Relaxed point defects in BaSc2Se4 (Pnma)

Each is one defect in a periodic cell, named by the atoms that it adds and removes. Nearby atoms may have rearranged, and its site needn't be the most stable one. Unless it was free, the lattice is the bulk crystal's, which may come from another functional.

One Se vacancy (Ba12Sc24Se47, net moment 1.2 μB), relaxed in r2SCAN:
83
Lattice="0 -12.0251 0 -12.4749 -24.0502 0 0 -24.0502 -14.5494" pbc="T T T"
Se -4.739 -43.089 -14.212
Se -4.739 -39.082 -14.212
Se -4.739 -35.073 -14.211
Se -1.031 -35.073 -13.473
Se -1.028 -31.069 -13.435
Se -1.028 -27.052 -13.435
Sc -7.206 -47.098 -13.127
Sc -7.205 -43.089 -13.119
Sc -7.205 -39.083 -13.119
Sc -11.711 -53.111 -12.968
Sc -11.713 -49.094 -12.988
Sc -11.713 -45.102 -12.988
Se -9.922 -51.1 -12.356
Se -9.921 -47.098 -12.361
Se -9.922 -43.097 -12.356
Ba -3.259 -37.081 -12.12
Ba -3.259 -33.065 -12.12
Ba -3.258 -29.061 -12.103
Se -6.557 -41.086 -11.404
Se -6.567 -37.076 -11.405
Se -6.567 -33.071 -11.405
Se -0.32 -29.061 -10.409
Se -0.292 -25.017 -10.391
Se -0.292 -21.079 -10.391
Ba -9.489 -45.089 -9.732
Ba -9.489 -41.086 -9.718
Ba -9.489 -37.083 -9.732
Se -3.732 -23.048 -9.476
Se -3.683 -31.077 -9.447
Se -3.683 -27.045 -9.447
Sc -5.518 -37.101 -8.849
Sc -5.518 -33.045 -8.849
Sc -5.48 -29.061 -8.849
Sc -1.142 -23.048 -8.77
Sc -0.966 -27.054 -8.706
Sc -0.966 -19.042 -8.706
Se -7.282 -39.088 -8.361
Se -7.334 -35.073 -8.352
Se -7.282 -31.058 -8.361
Se -10.967 -43.111 -7.618
Se -10.967 -39.06 -7.618
Se -1.403 -25.003 -6.929
Se -1.403 -21.093 -6.929
Se -1.48 -17.036 -6.933
Se -5.197 -29.061 -6.197
Se -5.199 -25.047 -6.205
Se -5.199 -21.05 -6.205
Sc -11.477 -41.086 -5.87
Sc -11.498 -37.208 -5.723
Sc -11.498 -32.938 -5.723
Sc -6.981 -31.06 -5.709
Sc -6.981 -27.061 -5.709
Sc -6.989 -23.048 -5.71
Se -8.805 -37.069 -5.127
Se -8.805 -33.078 -5.127
Se -8.777 -29.061 -5.091
Ba -2.974 -23.048 -4.832
Ba -2.98 -19.047 -4.847
Ba -2.98 -15.024 -4.847
Se -12.092 -35.073 -4.186
Se -12.154 -39.135 -4.1
Se -12.154 -31.012 -4.1
Se -5.91 -27.052 -3.154
Se -5.912 -23.048 -3.154
Se -5.91 -19.044 -3.154
Ba -9.208 -31.06 -2.427
Ba -9.208 -27.062 -2.427
Ba -9.211 -23.048 -2.437
Se -2.549 -17.036 -2.19
Se -2.537 -13.026 -2.193
Se -2.537 -9.02 -2.193
Sc -0.741 -11.023 -1.574
Sc -0.77 -15.035 -1.529
Sc -0.77 -7.011 -1.529
Sc -5.261 -21.045 -1.436
Sc -5.262 -17.036 -1.436
Sc -5.261 -13.026 -1.436
Se -11.44 -33.065 -1.09
Se -11.444 -29.061 -1.069
Se -11.44 -25.056 -1.09
Se -7.726 -25.053 -0.345
Se -7.726 -21.043 -0.345
Se -7.727 -17.036 -0.341
